Relaxed structures: In0.1875Ga0.8125As/In0.25Al0.75P on GaAs(001)

Each layer is strained to the substrate's lattice, and an alloy is one quasirandom cell.

A superlattice of the two layers (Al17As24Ga20In11P24), relaxed in r2SCAN:
96
Lattice="7.9917 0 0 0 7.9917 0 0 0 33.8461" pbc="T T T"
Ga 4.04 0.004 0.746
In 7.961 0.005 0.775
Ga 4.032 3.993 0.78
Ga 7.95 3.994 0.776
As 2.115 0.003 2.228
As 2.012 3.993 2.162
As 5.975 3.994 2.242
As 5.884 0.002 2.308
Ga 2.054 2.013 3.619
Ga 2.054 5.979 3.613
Ga 5.941 2.013 3.672
Ga 5.941 5.98 3.668
As 0.014 1.997 4.946
As 0.015 5.995 4.942
As 3.983 5.982 5.147
As 3.984 2.009 5.15
In 0.008 -0.001 6.572
Ga 3.99 0 6.582
In 0.009 3.997 6.573
Ga 3.991 3.996 6.578
As 2.09 0 8.11
As 5.905 0 8.1
As 2.105 3.996 8.094
As 5.891 3.996 8.084
Ga 2.053 2.008 9.505
Ga 5.941 2.008 9.504
Ga 2.053 5.984 9.505
Ga 5.941 5.984 9.504
As 0.003 2.081 10.835
As 0.003 5.91 10.834
As 3.994 1.986 10.988
As 3.994 6.005 10.988
Ga 0.007 3.996 12.345
Ga 3.993 -0.001 12.424
Ga 3.992 3.996 12.373
In 0.011 7.991 12.373
As 2.008 3.997 13.793
As 5.989 3.997 13.763
As 2.082 7.99 13.927
As 5.917 7.991 13.896
Ga 5.964 2.038 15.229
Ga 5.965 5.954 15.233
Ga 2.037 2.037 15.272
Ga 2.037 5.954 15.279
As 7.974 2.103 16.599
As 7.973 5.888 16.607
As 4.025 2.021 16.719
As 4.027 5.971 16.727
Al 4.039 0.004 18.126
In 7.945 0.004 18.102
Al 7.952 3.991 18.127
Al 4.031 3.992 18.159
P 2.092 0.003 19.43
P 1.987 3.993 19.363
P 5.999 3.986 19.544
P 5.898 0.01 19.612
In 2.008 2.013 20.928
Al 5.979 2.008 20.934
In 2.008 5.979 20.919
Al 5.979 5.983 20.892
P 4.111 5.983 22.333
P 7.874 5.995 22.312
P 4.092 2.006 22.372
P 7.892 1.996 22.351
Al 4.038 4.012 23.644
Al 7.939 4.013 23.641
Al 4.041 7.973 23.648
Al 7.942 7.974 23.644
P 2.002 4.094 24.873
P 1.994 7.893 24.891
P 5.978 3.996 25.009
P 5.993 7.99 25.026
In 2.014 2.007 26.323
Al 5.977 2.008 26.328
Al 2.011 5.982 26.311
Al 5.979 5.983 26.325
P 7.98 5.901 27.601
P 7.879 2.09 27.695
P 4.008 6.004 27.677
P 4.108 1.986 27.77
Al 4.037 4.015 29.021
Al 7.936 4.018 29.045
Al 4.046 7.972 29.07
In 7.931 7.967 29.072
P 2.004 4 30.231
P 5.967 4.019 30.445
P 2.095 7.99 30.373
P 5.887 7.976 30.586
In 2.029 2.046 31.824
Al 5.961 2.042 31.829
In 2.031 5.948 31.833
Al 5.962 5.956 31.861
P 7.891 2.102 33.198
P 7.898 5.892 33.213
P 4.096 2.021 33.293
P 4.091 5.973 33.309
